Relaxed surfaces of MgRb2Sb4O12 (R-3)

Miller indices refer to the conventional cell with roughly a = 5.3 Å, c = 33.1 Å. A slab's termination, or an adsorbate's site, needn't be the most stable one. Unless it was free, the lattice is the bulk crystal's, which may come from another functional.

A (0001) slab (1 Mg, 12 O, 2 Rb and 4 Sb atoms), relaxed in r2SCAN+rVV10:
19
Lattice="5.2953 0 0 -2.6476 4.5858 0 0 0 25.7498" pbc="T T F"
Rb 0 0 8.025
O 2.13 0 9.529
O -1.065 1.845 9.529
O 1.583 2.741 9.529
Sb 2.648 1.529 10.67
Sb 0 3.057 10.67
O 3.477 0 11.705
O 0.909 1.575 11.705
O -1.738 3.011 11.705
Mg 0 0 12.875
O 1.819 0 14.045
O -0.909 1.575 14.045
O 1.738 3.011 14.045
Sb 2.648 1.529 15.08
Sb 0 3.057 15.079
O 3.165 0 16.22
O 1.065 1.845 16.22
O -1.583 2.741 16.22
Rb 0 0 17.725

A (01-15) slab (3 Mg, 36 O, 6 Rb and 12 Sb atoms), relaxed in r2SCAN+rVV10:
57
Lattice="5.2953 0 0 2.6476 13.2957 0 0 0 27.043" pbc="T T F"
Rb 2.532 3.911 6.11
O 5.162 3.864 6.78
O 1.611 2.11 8.163
Sb 5.234 3.148 8.492
O 3.605 4.071 9.154
O 6.088 12.377 9.236
O 4.282 1.608 9.27
O 6.832 9.649 9.281
Sb 2.548 2.536 9.849
O 4.264 9.2 9.821
Sb 5.36 10.819 9.918
O 1.007 3.845 9.968
Rb 5.333 6.756 10.074
Mg 7.724 13.203 10.154
O 3.53 11.513 10.47
O 1.636 0.944 10.677
Sb 2.669 9.728 10.865
O 2.227 7.873 11.374
O 6.257 10.573 11.656
O 3.051 2.759 11.75
O 4.231 0.088 11.984
Rb 5.3 4.153 12.437
Sb 2.498 0.968 12.495
O 3.552 9.646 12.688
O 4.398 6.803 12.879
O 4.238 12.588 13.075
Sb 2.776 7.885 13.264
O 0.918 1.771 13.374
Mg 5.295 10.66 13.522
O 1.729 6.253 13.669
Sb 5.167 0.138 13.779
O 6.352 8.731 13.968
O 3.545 1.22 14.164
O 7.038 11.673 14.355
Sb 5.445 7.055 14.548
Rb 2.643 3.871 14.606
O 3.712 7.936 15.059
O 4.892 5.264 15.293
O 4.334 10.746 15.387
O 0.42 0.15 15.669
Sb 2.626 11.591 16.178
O 6.307 7.079 16.366
O 7.061 9.806 16.573
Mg 2.867 8.116 16.889
Rb 2.61 1.267 16.969
O 1.641 4.178 17.076
Sb 5.23 10.501 17.125
Sb 5.395 5.487 17.194
O 6.326 12.119 17.222
O 3.66 6.415 17.773
O 4.503 8.942 17.807
O 3.759 11.67 17.762
O 4.338 3.953 17.889
Sb 2.708 4.875 18.551
O 6.332 5.913 18.88
O 2.781 4.159 20.263
Rb 5.411 4.112 20.933

A (1 0 -1 10) slab (4 Mg, 48 O, 8 Rb and 16 Sb atoms), relaxed in r2SCAN+rVV10 with the first 26 atoms held:
76
Lattice="5.2953 0 0 0 18.7624 0 0 0 27.194" pbc="T T F"
O 4.392 1.964 12.231
Sb 0 3.78 12.229
O 0.512 5.686 12.204
Mg 0 0 12.267
O 4.784 13.076 12.33
Sb 0 14.982 12.306
O 0.903 16.798 12.304
O 1.732 3.134 13.063
Sb 2.648 16.251 13.159
O 3.476 18.091 13.224
O 3.725 7.181 13.268
O 1.588 14.596 13.412
Rb 0 10.328 13.573
Rb 2.648 12.17 13.621
O 1.059 7.903 13.782
O 4.218 15.318 13.926
O 4.467 4.408 13.97
Sb 0 6.247 14.035
O 0.916 0.603 14.131
Mg 2.648 3.736 14.927
O 1.745 5.701 14.89
Sb 2.648 7.516 14.888
O 3.159 9.422 14.864
O 3.551 1.772 14.963
O 2.136 16.812 14.99
Sb 2.648 18.719 14.965
Rb 0.029 10.041 7.481
O 3.716 18.401 7.958
Rb 0.018 2.723 8.234
O 2.691 10.092 8.277
O 0.993 0.264 8.385
O 4.475 15.768 8.65
O 0.993 12.286 8.782
Sb 5.194 17.469 8.893
Sb 2.602 0.047 9.519
O 3.104 1.948 9.489
Sb 2.643 11.457 9.547
O 3.594 13.203 9.549
O 1.736 16.952 9.582
Mg 2.817 15.204 9.704
O 4.301 10.9 10.472
Sb 0.029 12.599 10.473
O 4.318 18.216 10.485
O 1.048 3.421 10.599
O 0.884 14.39 10.6
Rb 2.645 6.671 10.927
O 3.695 4.18 11.132
O 1.582 11.496 11.176
O 1.785 0.672 11.259
Sb 2.643 2.526 11.346
O 3.59 15.639 11.482
O 4.353 6.86 15.712
Sb 0.004 1.21 15.848
O 0.863 3.064 15.935
O 1.066 11.003 16.018
O 4.248 18.318 16.062
Rb 0.003 15.828 16.267
O 1.6 0.316 16.595
O 1.764 8.108 16.594
O 3.624 4.283 16.709
Sb 2.619 9.899 16.721
O 3.642 11.599 16.722
Mg 5.125 7.295 17.49
O 0.912 5.547 17.612
O 4.349 9.296 17.645
Sb 0.004 11.041 17.647
O 4.839 1.788 17.705
Sb 0.045 3.689 17.675
Sb 2.749 5.029 18.301
O 1.655 10.213 18.412
O 3.468 6.731 18.544
O 1.655 3.472 18.809
O 5.252 12.406 18.917
Rb 2.629 1.013 18.96
O 4.227 4.097 19.236
Rb 2.618 12.457 19.713

A (10-17) slab (4 Mg, 48 O, 8 Rb and 16 Sb atoms), relaxed in r2SCAN+rVV10 with the first 32 atoms held:
76
Lattice="5.2953 0 0 -2.6476 15.2596 0 0 0 28.367" pbc="T T F"
O 1.819 12.053 11.724
Sb 0 7.497 11.928
O 1.059 0.268 12.148
Sb 2.648 13.853 12.108
O 0.903 9.285 12.243
Rb 0 2.693 12.365
Mg 0 11.225 12.549
Rb 2.648 4.498 12.733
O 1.588 6.923 12.95
O -0.903 13.166 12.855
Sb 2.648 8.597 12.989
Sb 0 14.954 13.17
O 3.476 10.397 13.374
O 3.159 1.576 13.478
O -1.077 7.544 13.582
O 1.732 14.172 13.878
O 0.916 11.494 14.489
O 1.077 2.862 14.786
O 2.136 8.831 14.889
O 1.819 0.01 14.993
Sb 2.648 10.712 15.198
Sb 2.648 1.809 15.378
O 3.707 3.484 15.417
O -1.745 12.5 15.512
Rb 2.648 5.908 15.634
Mg 2.648 14.441 15.818
Rb 0 7.714 16.002
O 4.392 1.122 16.124
O -1.059 10.139 16.219
Sb 0 11.813 16.259
Sb 0 2.91 16.439
O 0.829 13.613 16.643
Rb 0.061 3.491 6.259
O 2.713 3.474 7.02
O 1.05 5.563 7.918
O -1.586 11.648 8.249
Sb 2.691 4.583 8.515
O -0.8 8.947 8.474
O 3.637 6.299 8.849
O 0.981 12.225 8.822
Sb -0.096 10.587 9.003
Rb 0.006 14.769 9.079
O 4.367 3.86 9.277
Mg 2.831 8.209 9.392
Sb 0.077 5.532 9.622
O 1.742 9.949 9.59
Sb 2.606 11.779 9.863
O 1.64 4.337 10.135
O 0.915 7.261 10.153
O -2.173 13.635 10.182
O -0.975 11.006 10.708
O 3.589 8.29 11.243
O -0.511 5.617 11.511
O 1.06 14.879 11.521
O 1.588 10.788 16.846
O 0.511 4.79 16.856
O 1.707 2.117 17.124
O -1.673 14.66 17.659
O 4.38 3.146 18.214
O 3.655 6.07 18.232
O -0.474 12.031 18.185
Sb 0.042 13.888 18.504
Sb -0.077 4.875 18.745
O 3.553 0.458 18.777
Mg 2.464 2.198 18.975
O 0.929 6.546 19.09
Rb 2.642 10.898 19.288
Sb -2.552 15.079 19.364
O 1.658 4.108 19.518
O 1.667 13.442 19.545
O 0.8 1.46 19.893
Sb 2.604 5.824 19.852
O -1.062 14.018 20.118
O 4.245 4.844 20.449
O 2.583 6.933 21.347
Rb -0.061 6.916 22.108

A (10-14) slab (3 Mg, 36 O, 6 Rb and 12 Sb atoms), relaxed in r2SCAN+rVV10 with the first 21 atoms held:
57
Lattice="5.2953 0 0 0 12.4799 0 0 0 28.6277" pbc="T T F"
O 3.564 5.49 12.259
O 4.379 8.235 12.371
Rb 2.648 1.446 12.729
Sb 0 4.55 12.738
O 3.159 10.91 12.682
O 0.903 6.193 13.51
O 1.588 3.729 13.574
O 1.819 9.002 13.734
Sb 2.648 5.335 14.051
O 4.218 4.163 14.346
Mg 0 7.986 14.314
O 1.077 11.809 14.281
Sb 2.648 10.638 14.577
O 3.476 6.971 14.893
O 4.392 9.779 15.118
O 3.707 12.243 15.054
Rb 2.648 2.046 15.899
O 2.136 5.062 15.945
Sb 0 11.422 15.89
O 0.916 7.737 16.257
O 1.732 10.482 16.369
Rb 0.085 2.129 6.187
O 2.743 2.185 6.832
O 1.053 3.87 8.328
Sb 2.698 2.768 8.593
O 4.379 1.85 9.111
O 3.647 4.292 9.427
O 4.515 6.906 9.686
Sb 0.09 3.343 9.953
O 1.656 2.037 10.075
O 3.766 9.589 10.261
Mg 2.856 5.923 10.454
Sb 5.253 8.319 10.638
O 1.059 9.927 10.917
Rb 5.029 12.199 10.936
O 0.91 4.847 10.959
O 1.783 7.542 11.091
O 4.794 2.866 11.778
Sb 2.653 9.212 11.851
O 0.501 0.627 16.849
Sb 2.643 6.76 16.777
O 3.512 8.431 17.536
Rb 0.266 3.773 17.692
O 4.236 6.046 17.711
O 4.385 11.126 17.668
Sb 0.042 7.653 17.989
Mg 2.439 10.049 18.173
O 1.529 6.384 18.366
O 3.64 1.455 18.553
Sb 5.205 0.15 18.675
O 0.78 9.066 18.942
O 1.648 11.68 19.2
O 0.917 1.643 19.517
Sb 2.597 0.725 20.034
O 4.242 12.102 20.3
O 2.553 1.308 21.795
Rb 5.21 1.363 22.441

A (10-14) slab (5 Mg, 60 O, 10 Rb and 20 Sb atoms), relaxed in r2SCAN+rVV10 with the first 21 atoms held:
95
Lattice="5.2953 0 0 0 12.4799 0 0 0 36.6231" pbc="T T F"
O 0.916 7.737 16.257
O 1.732 10.482 16.369
O 0.512 0.677 16.68
Rb 0 3.693 16.727
Sb 2.648 6.797 16.736
O 3.551 8.44 17.508
O 4.236 5.976 17.572
O 4.467 11.248 17.732
Sb 0 7.581 18.048
O 3.725 1.576 18.279
O 1.571 6.41 18.344
Mg 2.648 10.233 18.312
Sb 0 0.405 18.575
O 0.829 9.218 18.891
O 1.059 2.01 19.052
O 1.745 12.026 19.115
Sb 2.648 1.189 19.887
Rb 0 4.293 19.896
O 4.784 7.309 19.943
O 3.564 9.984 20.254
O 4.379 0.249 20.367
Rb 0.084 2.325 6.142
O 2.744 2.304 6.799
O 1.042 3.924 8.356
Sb 2.69 2.816 8.583
O 4.364 1.88 9.084
O 3.64 4.306 9.474
O 4.53 6.85 9.822
O 1.635 2.022 10.02
Sb 0.083 3.348 9.969
O 3.783 9.525 10.293
Mg 2.861 5.898 10.557
Sb 5.259 8.273 10.761
Rb 4.986 12.149 10.8
O 1.06 9.898 10.921
O 0.962 4.807 11.009
O 1.796 7.52 11.185
O 4.802 2.846 11.791
Sb 2.658 9.228 11.875
O 3.649 5.494 12.35
O 4.365 8.274 12.507
Rb 2.514 1.303 12.584
O 3.17 10.956 12.646
Sb 0.058 4.505 12.786
O 1.64 3.663 13.586
O 0.941 6.142 13.576
O 1.815 9.032 13.702
Sb 2.686 5.285 14.099
O 1.048 11.804 14.24
O 4.246 4.072 14.349
Mg 0.004 8.014 14.369
Sb 2.637 10.669 14.559
O 3.491 6.939 14.91
O 4.371 9.788 15.119
O 3.689 12.253 15.066
Rb 2.648 2.025 15.866
Sb 5.291 11.43 15.873
O 2.169 5.025 15.977
O 3.126 2.961 20.646
Rb 2.647 5.961 20.757
Sb 0.004 9.037 20.75
O 0.924 10.678 21.504
O 1.606 8.213 21.557
O 1.804 1.047 21.713
Sb 2.659 9.797 22.064
O 1.049 3.914 22.274
Mg 5.292 12.452 22.254
O 4.247 8.662 22.383
Sb 2.609 2.701 22.524
O 3.48 11.434 22.921
O 4.354 1.844 23.047
O 3.655 4.323 23.037
Sb 5.237 3.481 23.837
Rb 2.781 6.683 24.039
O 2.126 9.511 23.977
O 0.93 12.192 24.116
O 1.646 2.492 24.273
Sb 2.637 11.239 24.748
O 0.494 5.14 24.832
O 3.499 0.466 25.438
O 4.333 3.179 25.614
O 4.235 10.569 25.702
Rb 0.309 8.317 25.823
Sb 0.037 12.193 25.863
Mg 2.435 2.088 26.066
O 1.512 10.941 26.33
O 3.661 5.964 26.603
Sb 5.212 4.638 26.655
O 0.765 1.137 26.801
O 1.655 3.68 27.149
O 0.932 6.106 27.539
Sb 2.605 5.17 28.04
O 4.253 4.062 28.267
O 2.552 5.682 29.824
Rb 5.212 5.662 30.481

A (2 0 -2 11) slab (6 Mg, 72 O, 12 Rb and 24 Sb atoms), relaxed in r2SCAN+rVV10 with the first 48 atoms held:
114
Lattice="5.2953 0 0 -2.6476 27.4987 0 0 0 28.3121" pbc="T T F"
O 4.218 9.701 12.022
O -0.903 15.369 11.969
Rb 2.648 20.179 12.052
O 3.476 12.558 12.155
Sb 2.648 25.001 12.189
O 1.819 2.051 12.528
Sb 0 17.107 12.494
Rb 0 21.928 12.632
O 1.077 4.908 12.661
O -1.745 26.739 12.714
O 0.512 18.938 13.024
Sb 2.648 3.793 13.124
O 1.732 16.246 13.105
O -1.059 24.31 13.136
Mg 0 1.131 13.249
O 3.707 5.45 13.362
O 0.916 13.514 13.393
Sb 0 25.968 13.374
O 2.136 10.822 13.474
O 4.392 3.021 13.784
O 1.571 24.852 13.837
Rb 2.648 7.832 13.866
O 3.476 0.21 13.97
Sb 2.648 12.654 14.004
Sb 0 4.759 14.309
O -0.829 17.203 14.342
Rb 0 9.581 14.446
O 3.551 14.392 14.529
O -1.571 20.06 14.475
O 0.512 6.591 14.838
O 1.732 3.899 14.919
O -1.059 11.963 14.95
Sb 0 18.944 14.938
Mg 2.648 16.282 15.063
O 0.916 1.167 15.207
Sb 0 13.62 15.188
O 1.059 20.602 15.176
O -0.512 25.974 15.288
O 1.745 18.173 15.598
O 1.571 12.505 15.651
Rb 0 22.983 15.68
Sb 2.648 0.306 15.818
O 0.829 15.362 15.784
Sb 2.648 19.911 16.123
O 4.467 4.855 16.157
O 3.551 2.044 16.343
O 3.725 7.712 16.29
Rb 2.648 24.733 16.26
Rb 2.715 20.982 6.499
O 0.079 21.553 6.884
O -1.613 23.536 7.982
Rb 2.636 9.049 8.067
Sb 0.039 22.52 8.464
O -0.003 8.969 8.86
O 1.841 26.865 8.941
O 3.718 2.081 9.032
O 0.982 24.186 9.014
O 1.7 21.71 9.185
Sb 5.203 0.927 9.654
O 0.983 2.579 9.676
Sb 2.721 23.325 9.671
O 3.6 10.985 9.848
Mg 0.179 26.001 9.757
O -1.011 22.095 10.057
O 1.746 0.226 10.162
Rb 0.003 5.083 10.217
Sb -0.041 10.017 10.403
O -1.74 24.992 10.403
Sb 2.61 2.004 10.642
O 1.858 14.521 10.666
O 0.916 11.715 10.833
O 1.073 17.245 10.837
O 1.624 9.238 11.14
O 3.126 3.81 11.193
O 4.324 1.148 11.398
Sb 2.587 16.092 11.368
Mg 0.204 13.646 11.546
O -1.611 17.723 11.489
Sb 2.641 10.881 11.565
O 2.135 23.194 11.566
O 0.943 25.891 11.612
Sb 0.007 6.532 16.747
O -0.943 19.021 16.7
O 3.16 21.718 16.746
Mg 2.444 3.767 16.766
O 1.611 27.189 16.823
Sb 0.061 1.321 16.944
O 3.619 16.265 16.914
O -0.478 13.603 17.119
O 1.024 8.175 17.172
O 1.575 0.168 17.475
O 1.731 5.698 17.479
O 0.789 2.892 17.646
Sb 0.037 15.409 17.67
Sb 2.688 7.396 17.91
O 1.74 19.92 17.909
Rb 2.644 12.33 18.095
O 0.902 17.187 18.151
O 1.011 22.816 18.255
O 4.343 6.428 18.465
O 1.665 14.834 18.636
Mg -0.179 18.911 18.555
Sb 2.574 21.587 18.641
Sb 2.74 16.486 18.659
O -1.7 23.202 19.127
O -1.07 15.332 19.281
O -0.982 20.726 19.298
O 3.454 18.047 19.371
O 2.651 8.444 19.452
Sb -0.039 22.391 19.848
Rb 0.011 8.364 20.245
O 1.613 21.376 20.33
O -0.079 23.359 21.428
Rb 2.58 23.929 21.813

A (2-1-13) slab (5 Mg, 60 O, 10 Rb and 20 Sb atoms), relaxed in r2SCAN+rVV10 with the first 33 atoms held:
95
Lattice="9.1717 0 0 -1.5286 11.1969 0 0 0 28.5232" pbc="T T F"
O 3.068 9.075 11.984
Sb 1.529 10.289 12.215
Sb 4.586 10.328 12.205
O 1.579 0.33 12.843
O 4.578 0.312 12.771
O 7.6 0.333 12.856
Rb 7.643 7.664 12.854
O 3.007 2.801 13.108
O 6.157 2.797 13.095
Rb 4.586 6.663 13.097
O 0.008 2.818 13.18
Sb 1.529 4.038 13.736
Sb 7.643 3.999 13.745
O -0.01 5.253 13.967
O 1.202 9.571 14.024
O 4.902 9.567 14.007
Mg 4.586 1.878 14.262
O 2.741 5.386 14.516
O 6.441 5.382 14.499
O 7.653 9.701 14.556
Sb 6.114 10.915 14.787
Sb 0 10.954 14.778
O -0.008 0.938 15.343
O 3.014 0.959 15.428
O 6.165 0.956 15.415
Rb 3.057 8.29 15.426
O 1.572 3.423 15.668
O 7.593 3.427 15.68
Rb 0 7.289 15.67
O 4.593 3.444 15.753
Sb 3.057 4.625 16.318
Sb 6.114 4.664 16.308
O 4.576 5.879 16.539
Rb 4.617 3.705 7.232
O 3.01 1.508 8.028
O 6.181 1.512 8.029
O 0.012 1.171 8.284
O 5.042 9.096 8.277
O 0.008 3.651 8.372
O 1.135 8.848 8.405
Sb 1.522 2.387 8.752
Sb 7.671 2.376 8.762
Mg 4.605 0.735 9.268
O 2.629 3.992 9.275
O 6.565 3.979 9.282
O 7.652 8.417 9.336
Rb 3.224 7.457 9.512
Sb 0.035 9.601 9.667
Sb 6.121 9.63 9.654
Rb -0.17 5.909 9.928
O 7.664 10.777 10.297
O 1.464 10.942 10.331
O 4.674 10.977 10.341
O 4.587 2.245 10.642
O 1.53 2.149 10.69
O 7.663 2.158 10.704
Sb 3.041 3.449 11.168
Sb 6.126 3.455 11.16
O 4.581 4.681 11.31
O 0.386 8.855 11.427
O 5.711 8.867 11.402
Mg 0.007 1.223 11.82
O 1.808 4.774 11.902
O 7.347 4.78 11.926
O 0.296 10.173 16.597
O 5.835 10.179 16.621
Mg -0.007 2.533 16.703
O 1.932 6.086 17.121
O 7.257 6.098 17.096
O 3.062 10.272 17.213
Sb 3.046 0.301 17.364
Sb 6.131 0.307 17.355
O 1.509 1.598 17.819
O 7.642 1.608 17.833
O 4.585 1.512 17.882
O 2.969 3.977 18.183
O 6.179 4.012 18.192
O -0.021 4.176 18.226
Rb 7.813 9.044 18.595
Sb 1.522 5.323 18.869
Sb 7.608 5.352 18.856
Rb 4.419 7.496 19.011
O -0.009 6.536 19.187
O 1.078 10.975 19.241
O 5.014 10.961 19.248
Mg 4.567 3.021 19.256
Sb 1.5 1.38 19.762
Sb 7.65 1.37 19.771
O 6.508 6.105 20.118
O -0.008 0.105 20.151
O -0.012 2.586 20.239
O 2.601 5.857 20.246
O 2.991 2.244 20.494
O 6.161 2.248 20.495
Rb 4.555 0.051 21.291
